Relaxed crystal structures

MoRh6Sn (P4/mmm), relaxed in r2SCAN:
{"group": "P4/mmm", "cell": {"a": 3.869, "c": 7.778}, "sites": [["Mo", "1a", 0, 0, 0], ["Rh", "1c", 0.5, 0.5, 0], ["Rh", "1d", 0.5, 0.5, 0.5], ["Rh", "4i", 0, 0.5, 0.2369], ["Sn", "1b", 0, 0, 0.5]]}

Rh2PtSn4 (R-3m), relaxed in r2SCAN:
{"group": "R-3m", "cell": {"a": 4.164, "c": 28.455}, "sites": [["Rh", "6c", 0, 0, 0.0976], ["Pt", "3a", 0, 0, 0], ["Sn", "6c", 0, 0, 0.1982], ["Sn", "6c", 0, 0, 0.3811]]}

Rh2PtSn4 (C2/m), relaxed in r2SCAN:
{"group": "C2/m", "cell": {"a": 12.617, "b": 4.209, "c": 5.427, "beta": 102.81}, "sites": [["Pt", "2a", 0, 0, 0], ["Rh", "4i", 0.2141, 0, 0.3248], ["Sn", "4i", 0.4254, 0, 0.6727], ["Sn", "4i", 0.1789, 0, 0.8144]]}

Rh2AuSn4 (R-3m), relaxed in r2SCAN:
{"group": "R-3m", "cell": {"a": 4.251, "c": 28.135}, "sites": [["Rh", "6c", 0, 0, 0.0982], ["Au", "3a", 0, 0, 0], ["Sn", "6c", 0, 0, 0.1981], ["Sn", "6c", 0, 0, 0.3873]]}

Rh2AuSn4 (C2/m), relaxed in r2SCAN:
{"group": "C2/m", "cell": {"a": 12.687, "b": 4.336, "c": 5.424, "beta": 103.05}, "sites": [["Au", "2a", 0, 0, 0], ["Rh", "4i", 0.2109, 0, 0.3247], ["Sn", "4i", 0.4181, 0, 0.6484], ["Sn", "4i", 0.185, 0, 0.8137]]}
